Relaxed structures: amorphous Si55Zr25Ti20 oxide

A learned potential made each cell by melting and quenching, and DFT then relaxed it at 0 K.

A cell of the glass, with its volume free (O66Si18Ti7Zr8), relaxed in r2SCAN+rVV10:
99
Lattice="10.987 0 0 0 10.987 0 0 0 10.987" pbc="T T T"
O 6.737 3.492 0.137
Ti 4.145 0.115 0.313
O 3.804 6.5 0.306
O 1.721 4.87 0.368
Si 5.336 6.918 0.637
Ti 9.546 9.057 0.893
O 8.836 4.936 1.024
O 7.51 9.068 1.042
O 3 9.835 0.99
Si 7.286 4.529 1.246
O 0.24 9.717 1.176
O 6.251 5.752 1.25
Si 2.616 5.951 1.251
Zr 10.321 6.198 1.379
O 1.487 7.12 1.541
O 4.358 1.414 1.68
O 5.286 8.041 1.798
Ti 1.714 9.017 1.951
O 9.289 7.675 2.184
Si 6.54 8.905 2.365
O 1.988 2.17 2.461
O 3.18 5.305 2.579
O 7.137 3.898 2.728
O 9.1 10.079 2.795
Si 3.536 1.956 2.952
O 5.842 10.137 3.141
O 0.017 3.675 3.285
O 10.822 0.964 3.406
O 8.378 1.699 3.351
O 2.87 9.107 3.488
Si 0.794 2.25 3.558
O 10.245 6.118 3.644
Si 9.322 0.432 3.661
O 7.25 8.043 3.678
O 0.473 8.677 3.655
Si 7.764 3.065 3.927
O 3.953 3.164 3.993
O 3.483 0.805 4.142
Zr 9.532 8.374 4.09
O 5.078 6.676 4.328
Si 10.344 4.699 4.364
Zr 3.748 5.199 4.498
Zr 4.395 10.011 4.57
O 8.849 4.041 4.743
O 2.139 6.367 4.895
Ti 1.837 8.119 4.879
O 6.637 2.684 4.997
Si 6.284 7.514 4.978
O 1.368 2.264 5.051
O 9.013 10.773 5.151
O 5.773 8.869 5.717
O 3.364 8.678 5.809
O 10.982 4.678 5.853
Zr 3.082 1.947 5.998
O 9.269 7.943 5.968
O 5.301 4.714 6.099
O 7.12 6.672 6.052
O 0.881 8.627 6.35
Si 6.168 3.362 6.39
O 2.866 4.225 6.396
O 4.176 0.091 6.464
O 9.437 1.954 6.524
Si 8.806 0.494 6.654
O 4.953 2.441 6.992
Zr 9.347 3.9 7.116
Si 8.337 7.17 7.061
O 7.253 0.509 7.176
O 7.383 3.538 7.392
Ti 1.244 4.819 7.397
Ti 4.249 8.546 7.425
O 9.027 5.82 7.571
O 4.361 6.74 7.585
O 2.109 1.623 7.701
Ti 4.262 4.981 7.73
O 9.64 10.578 7.676
O 1.164 6.535 7.89
Si 1.199 8.163 7.871
Zr 5.456 0.595 7.998
O 0.027 3.901 8.285
O 7.87 8.142 8.263
O 2.679 8.705 8.323
O 5.494 9.556 8.389
O 2.683 4.522 8.853
O 0.102 8.767 8.871
O 5.407 4.488 9.014
Si 10.335 10.177 9.055
Si 1.825 1.168 9.232
O 0.466 0.307 9.443
O 5.535 1.847 9.564
O 3.217 0.439 9.704
Zr 6.999 9.042 9.829
O 1.652 2.476 10.206
Si 5.447 3.324 10.169
O 9.121 9.974 10.169
Si 2.499 3.831 10.333
O 6.008 7.436 10.264
O 5.652 10.41 10.755
O 3.996 3.556 10.919
O 10.044 7.513 10.964

A cell of the glass, with its volume free (O66Si18Ti6Zr9), relaxed in r2SCAN+rVV10:
99
Lattice="11.1388 0 0 0 11.1388 0 0 0 11.1388" pbc="T T T"
O 10.014 5.905 0.005
O 1.861 1.178 0.213
Ti 0.177 4.626 0.257
O 5.964 2.32 0.398
O 8.958 8.399 0.543
O 2.278 9.507 0.608
O 1.591 5.642 0.659
Si 5.683 6.406 0.702
O 4.589 0.148 0.808
O 8.537 2.779 0.833
Si 3.126 5.146 0.869
O 6.448 5.007 0.952
Si 9.23 1.306 1.072
O 8.383 11.049 1.115
O 4.111 6.362 1.238
Zr 2.752 0.038 1.528
Ti 6.929 3.268 1.565
O 6.32 7.603 1.58
Si 8.9 9.599 1.648
O 0.241 3.55 1.704
O 3.312 3.935 1.882
O 10.415 9.785 2.15
O 10.108 1.424 2.468
O 7.226 1.902 2.873
O 7.923 9.176 2.868
Si 10.708 2.849 3.002
Si 6.848 7.998 3.054
O 3.068 1.681 3.155
O 1.133 8.269 3.237
O 3.695 9.829 3.179
O 1.389 10.901 3.241
Si 0.335 9.685 3.356
Ti 2.497 3.502 3.468
O 1.447 5.194 3.491
O 9.499 3.694 3.598
O 6.729 4.196 3.556
O 7.611 6.735 3.748
O 5.649 8.394 4.066
O 0.737 2.668 4.165
Si 4.059 8.641 4.228
Ti 1.279 6.761 4.266
Zr 7.974 2.709 4.439
O 3.322 7.178 4.405
Si 7.008 5.468 4.52
Zr 3.2 0.239 4.551
O 10.669 9.766 4.792
O 3.44 3.974 4.898
O 5.127 0.668 4.964
O 10.77 7.16 5.086
O 5.744 5.842 5.425
O 8.083 4.752 5.572
O 3.56 9.444 5.604
O 9.664 2.003 5.76
Zr 3.885 5.669 5.948
Si 10.636 8.563 5.9
O 1.861 0.604 5.99
O 1.758 6.121 6.119
Zr 0.576 2.039 6.242
O 7.129 1.926 6.256
Si 5.773 1.011 6.375
O 9.279 8.645 6.799
O 0.822 8.75 6.843
O 1.257 3.792 7.1
O 4.573 1.765 7.217
Ti 8.701 5.144 7.26
Si 0.909 5.403 7.289
O 10.454 5.57 7.295
O 6.155 10.839 7.253
O 3.903 7.407 7.358
Zr 2.668 9.07 7.446
Ti 8.915 1.896 7.496
O 7.794 6.626 7.736
O 3.932 4.841 7.854
O 10.71 1.645 7.997
O 8.526 3.573 8.127
Si 8.506 8.06 8.106
O 3.586 10.616 8.29
O 8.344 0.455 8.403
Si 3.692 1.052 8.378
O 2.201 1.755 8.377
Si 7.032 10.667 8.61
O 1.642 5.684 8.719
O 7.425 9.106 8.689
Zr 2.512 3.733 8.967
Zr 3.845 6.537 9.178
O 9.577 7.7 9.241
O 2.594 8.181 9.458
O 1.008 10.233 9.482
O 4.249 1.697 9.763
O 6.27 0.073 9.921
Zr 0.613 1.061 9.85
O 0.807 3.461 10.071
O 5.485 6.791 10.256
O 3.527 4.734 10.45
Si 1.53 9.01 10.438
Si 5.318 1.023 10.843
Si 9.98 7.504 10.786
O 10.157 1.118 10.908
O 0.344 8.043 10.906

A cell of the glass, with its volume free (O68Si19Ti7Zr8), relaxed in r2SCAN+rVV10:
102
Lattice="11.1603 0 0 0 11.1603 0 0 0 11.1603" pbc="T T T"
Si 4.716 7.329 0.04
O 9.853 9.454 0.185
O 5.039 3.332 0.41
Ti 10.903 7.618 0.374
O 1.052 0.119 0.493
O 5.286 5.905 0.546
Si 6.152 4.532 0.638
Si 11.019 1.195 0.747
O 0.28 2.728 0.733
O 0.301 5.938 0.666
Zr 1.966 9.574 0.754
Si 3.507 3.209 0.937
O 5.124 11.121 0.983
O 3.636 7.924 1.163
O 9.081 7.341 1.504
O 3.312 1.851 1.797
O 3.019 4.476 1.796
O 0.583 8.533 1.899
O 6.833 4.167 2.051
O 7.61 9.267 2.067
Si 4.068 0.475 2.184
O 10.328 0.795 2.185
O 3.033 10.418 2.339
O 7.654 0.868 2.742
Si 8.327 7.952 2.764
Ti 4.005 7.931 3.016
Si 9.174 1.323 3.149
O 8.937 2.939 3.207
O 4.429 6.201 3.227
Ti 6.534 10.415 3.183
O 5.208 0.774 3.331
Si 3.665 4.764 3.284
Zr 6.472 2.688 3.36
O 7.242 6.992 3.459
O 5.287 9.161 3.469
O 4.713 3.573 3.555
O 2.52 8.023 3.919
Zr 0.551 8.073 3.937
O 9.343 8.47 4.005
O 2.438 4.823 4.299
O 0.205 6.2 4.263
O 9.544 0.961 4.71
O 7.465 10.163 4.702
Si 1.029 5.024 5.04
Zr 9.298 3.499 5.131
O 0.097 3.713 5.062
O 7.156 2.807 5.226
Ti 7.106 6.383 5.183
Si 8.504 9.086 5.336
O 8.482 5.294 5.359
O 0.621 8.991 5.631
O 5.477 5.78 5.687
O 3.974 3.482 6.059
O 7.604 7.943 6.052
O 9.475 9.781 6.385
Ti 9.55 0.618 6.547
O 1.303 5.493 6.55
O 2.811 1.101 6.672
Si 4.788 4.741 6.742
O 9.146 2.414 6.841
O 0.208 0.504 6.863
O 5.455 1.407 6.983
Si 4.02 2.145 6.969
Ti 7.026 2.425 7.222
O 7.79 0.337 7.34
O 6.052 4.008 7.447
Zr 0.209 8.949 7.532
Si 1.627 0.526 7.629
O 3.716 5.583 7.623
O 10.121 7.389 7.724
Si 2.13 5.918 7.866
O 1.996 7.585 7.92
O 4.887 9.135 7.897
O 1.986 10.151 8.08
Zr 6.792 9.993 8.28
O 8.301 5.492 8.417
O 3.747 2.787 8.453
Si 8.891 6.981 8.668
Ti 3.396 8.712 8.728
O 7.673 8.104 8.815
O 10.364 10.228 8.812
O 1.505 1.537 8.933
O 7.723 2.812 8.884
O 1.46 5.193 9.134
Si 8.288 4.21 9.473
O 5.735 11.093 9.488
Si 2.829 2.191 9.596
O 3.928 7.299 9.793
O 9.824 4.094 9.958
O 8.012 10.293 10.025
O 9.404 7.102 10.238
Si 9.635 10.586 10.183
O 3.656 1.14 10.445
O 3.536 9.811 10.379
O 1.027 8.365 10.517
Si 4.617 11.034 10.593
O 9.908 0.911 10.735
Zr 0.45 4.36 10.695
O 7.288 4.642 10.675
O 2.523 3.307 10.752
O 5.998 8.32 11.127
Zr 7.987 8.457 11.062

A cell of the glass, with its volume free (O66Si18Ti7Zr8), relaxed in r2SCAN+rVV10:
99
Lattice="10.8912 0 0 0 10.8912 0 0 0 10.8912" pbc="T T T"
O 4.255 8.257 0.013
Si 3.161 4.955 0.105
Ti 0.567 6.67 0.174
O 7.897 0.569 0.278
Si 6.283 5.365 0.385
O 9.268 6.695 0.381
O 0.427 4.883 0.483
O 10.321 10.431 0.513
Si 3.978 0.944 0.622
O 6.418 6.995 0.715
O 9.189 3.449 0.896
Si 8.836 10.515 1.172
Si 5.016 7.706 1.31
O 8.149 9.074 1.349
O 4.163 2.273 1.494
O 2.771 4.355 1.568
O 3.518 10.667 1.637
O 6.72 4.633 1.819
O 0.82 7.277 1.866
Ti 8.294 7.385 2.023
O 4.423 6.511 2.274
O 5.289 8.916 2.329
Ti 8.528 4.134 2.41
Si 3.393 3.215 2.555
O 9.064 0.283 2.651
O 9.404 5.624 2.795
Si 4.273 10.025 2.931
O 7.03 6.903 3.224
O 2.247 2.367 3.383
O 9.224 2.834 3.441
O 9.402 8.039 3.385
O 5.296 0.244 3.521
O 4.488 3.802 3.606
Zr 0.194 6.794 3.622
Zr 5.593 5.624 3.652
Si 8.798 1.366 3.845
O 3.31 9.522 4.1
O 1.058 5.048 4.252
O 7.288 1.394 4.425
O 0.614 8.657 4.437
O 7.557 9.759 4.479
Si 6.433 0.001 4.646
O 6.981 4.136 4.686
Zr 9.518 9.488 4.816
O 9.771 0.714 4.985
Si 2.128 1.937 4.956
O 1.692 0.442 5.45
O 3.581 2.165 5.592
O 9.521 4.283 5.638
O 4.878 5.413 5.618
O 2.846 7.271 5.613
O 0.873 2.705 5.731
Zr 2.051 9.22 5.651
Zr 5.156 3.275 5.847
Ti 0.388 4.761 5.848
O 7.609 6.255 5.847
Si 7.992 4.681 5.865
O 5.636 10.601 6.03
O 10.818 6.531 6.069
O 8.832 8.475 6.431
O 10.825 9.93 6.548
Ti 3.456 6.027 6.679
Zr 10.833 1.047 6.773
O 6.376 2.056 6.838
Si 7.685 7.434 6.93
O 1.866 4.824 7.231
O 6.28 8.105 7.264
O 7.63 4.106 7.356
O 9.099 1.801 7.456
O 4.119 3.826 7.564
O 1.641 8.417 7.642
Ti 5.665 9.792 7.645
Zr 10.559 7.93 7.694
Si 7.637 2.498 7.765
O 1.752 2.29 8.224
Si 2.643 3.717 8.19
O 3.847 6.719 8.243
O 8.492 6.854 8.211
O 4.009 9.642 8.271
O 6.794 10.565 8.841
O 0.633 0.254 9.101
O 9.81 9.222 9.076
O 10.835 6.613 9.247
O 7.203 2.219 9.309
Zr 3.01 8.198 9.336
O 9.804 4.162 9.364
Si 1.464 1.545 9.684
Ti 8.962 5.809 9.652
O 2.668 3.966 9.785
Si 6.804 0.803 10.009
Si 0.03 9.85 10.02
O 7.336 5.09 10.117
O 2.785 1.064 10.415
O 1.218 8.78 10.352
O 0.45 2.343 10.631
O 2.436 6.379 10.645
O 5.342 0.765 10.69
Si 10.436 3.668 10.774
O 4.777 5.021 10.841

A cell of the glass, with its volume free (O66Si18Ti6Zr9), relaxed in r2SCAN+rVV10:
99
Lattice="10.8842 0 0 0 10.8842 0 0 0 10.8842" pbc="T T T"
O 4.336 6.136 0.026
O 6.394 4.816 0.152
O 10.099 4.082 0.329
O 2.311 10.044 0.49
O 7.323 1.118 0.854
O 4.105 3.58 0.921
Zr 6.321 7.024 0.894
O 4.894 8.53 0.886
O 2.196 1.635 1.092
O 8.504 6.149 1.054
O 1.613 4.171 1.262
O 4.724 0.597 1.59
Si 2.728 3.046 1.58
Si 0.075 4.503 1.622
O 2.479 7.549 1.839
Zr 3.757 9.744 1.894
Si 6.207 1.059 2.018
O 7.669 8.496 1.991
O 0.183 6.1 2.095
Ti 9.302 7.329 2.256
O 10.571 8.593 2.267
O 6.271 2.542 2.688
O 5.986 6.414 2.656
O 10.283 3.687 2.802
Si 1.518 6.773 2.891
O 6.62 10.77 3.072
O 2.765 2.904 3.214
O 0.009 0.455 3.266
Si 7.346 9.374 3.345
O 4.632 4.519 3.716
O 2.123 5.434 3.688
O 3.675 9.341 3.838
Zr 10.147 2.099 3.931
Si 5.858 3.419 3.961
O 9.046 6.921 3.974
Si 3.078 4.184 4.149
Zr 0.029 9.521 4.063
O 8.727 9.645 4.183
O 1.18 7.592 4.258
O 6.588 8.401 4.438
O 6.934 4.436 4.588
Zr 5.722 6.343 4.614
O 8.402 1.712 4.789
O 5.159 2.438 5.015
O 3.909 6.732 5.152
O 1.567 10.11 5.195
O 0.369 2.856 5.336
Si 3.121 9.811 5.295
O 3.864 0.306 5.607
Zr 8.423 7.991 5.556
O 2.914 4.164 5.741
O 9.182 4.476 5.99
Zr 2.168 6.433 6
O 10.285 8.839 5.977
Si 5.02 1.256 6.07
O 6.444 0.505 6.189
O 7.11 6.551 6.169
Si 7.844 1.354 6.252
Si 10.592 3.821 6.454
Ti 7.466 4.498 6.601
O 5.401 4.765 6.637
O 3.406 8.818 6.609
O 0.684 5.08 6.761
O 8.919 0.439 7.041
O 7.405 2.723 7.016
O 9.201 7.18 7.409
O 4.488 1.942 7.49
Ti 3.989 4.251 7.477
Si 10.483 8.203 7.483
O 1 7.441 7.611
O 7.669 9.101 7.575
O 10.309 2.833 7.703
O 2.994 5.779 7.765
O 5.451 7.733 8.01
Si 4.246 8.817 8.042
Ti 7.21 7.235 8.165
Si 8.708 10.201 8.201
O 7.502 5.243 8.322
O 4.817 10.332 8.287
O 10.117 9.414 8.517
Ti 0.99 5.569 8.746
Si 4.628 0.961 8.843
O 10.138 5.329 9.122
O 1.47 3.877 9.221
O 4.524 4.018 9.235
O 3.3 8.418 9.287
O 8.218 0.104 9.524
O 5.957 1.479 9.588
Zr 10.717 2.794 9.585
O 3.274 1.032 9.683
O 8.385 2.759 9.909
O 7.453 7.164 9.932
O 0.653 1.018 10.021
Si 7.482 1.415 10.149
Zr 8.372 4.998 10.221
O 1.591 6.526 10.264
Si 2.065 0.631 10.706
Si 4.813 4.557 10.708
Ti 2.972 7.437 10.788

A cell of the glass, with its volume free (O68Si19Ti7Zr8), relaxed in r2SCAN+rVV10:
102
Lattice="11.1534 0 0 0 11.1534 0 0 0 11.1534" pbc="T T T"
Si 7.536 10.862 0.318
O 8.188 6.01 0.39
O 9.159 10.7 0.526
Si 1.581 1.087 0.648
Si 9.663 6.6 0.711
O 4.477 9.289 0.703
Ti 3.261 5.043 0.944
O 3.391 6.886 1.146
O 2.823 0.244 1.272
O 1.532 4.838 1.252
O 3.656 3.22 1.429
O 9.532 8.084 1.371
O 6.805 0.099 1.684
O 0.609 1.597 1.794
Si 3.962 8.217 1.808
O 10.388 5.762 1.886
Si 0.606 5.224 2.532
O 2.696 9.076 2.595
Si 3.077 10.701 2.714
O 4.181 5.072 2.873
Si 3.964 3.421 3.006
O 5.025 7.948 3.004
Si 9.584 8.355 2.969
Zr 6.375 0.998 3.335
O 0.212 3.893 3.358
O 1.44 6.331 3.415
O 8.776 9.664 3.433
O 4.549 10.72 3.417
O 5.248 2.604 3.49
O 11.107 8.533 3.529
O 2.141 0.393 3.741
Zr 0.722 2.057 3.715
O 8.098 1.96 3.76
O 8.867 7.115 3.756
O 2.721 3.044 4.014
O 8.253 4.589 4.246
Ti 1.512 7.993 4.256
Ti 4.448 6.229 4.405
O 10.483 0.56 4.722
Si 8.998 5.914 4.813
Zr 5.43 9.165 4.788
O 6.69 10.823 4.804
Si 8.317 3.105 4.878
O 3.406 7.607 4.983
O 5.989 7.055 5.118
O 10.51 5.637 5.239
O 1.897 9.605 5.345
Zr 8.682 10.263 5.324
O 4.259 4.854 5.466
Ti 2.467 0.245 5.679
O 9.772 2.986 5.666
O 1.313 1.729 5.799
O 7.155 2.845 6.024
O 1.088 7.281 6.041
O 7.285 8.823 6.078
O 3.855 1.303 6.151
Zr 3.054 3.381 6.219
O 1.559 4.635 6.198
O 8.292 6.32 6.206
Ti 10.454 1.42 6.308
Si 0.475 5.785 6.391
Si 7.007 7.239 6.419
O 4.415 9.709 6.41
O 8.622 0.781 6.633
O 10.02 9.603 6.624
Zr 2.495 8.528 7.133
Si 7.412 1.751 7.2
O 6.193 0.772 7.547
O 2.548 10.781 7.614
O 6.248 6.854 7.737
O 11.136 0.992 7.937
O 4.325 3.954 7.928
O 11.08 5.736 7.919
Ti 4.6 11.145 7.887
O 3.349 7.036 8
Si 10.418 9.103 8.117
O 2.082 2.834 8.165
O 0.852 8.86 8.277
O 9.525 7.772 8.382
O 8.004 2.511 8.486
Zr 1.652 0.956 8.889
Zr 4.88 6.047 8.925
O 3.924 1.311 9.049
Si 9.979 6.33 8.953
O 8.722 5.329 9.075
O 4.793 9.904 9.212
Ti 3.498 3.155 9.29
O 9.935 10.153 9.266
Si 8.344 2.152 10.027
O 6.238 4.894 9.97
O 9.844 1.546 10.188
O 5.264 7.486 10.216
O 3.513 4.784 10.277
Si 7.773 4.956 10.36
O 7.321 0.975 10.465
O 10.535 6.57 10.483
Si 5.361 9.047 10.49
Si 10.174 11.137 10.498
O 2.054 2.083 10.631
O 0.671 0.03 10.793
O 6.877 9.55 10.806
O 8.238 3.483 10.906
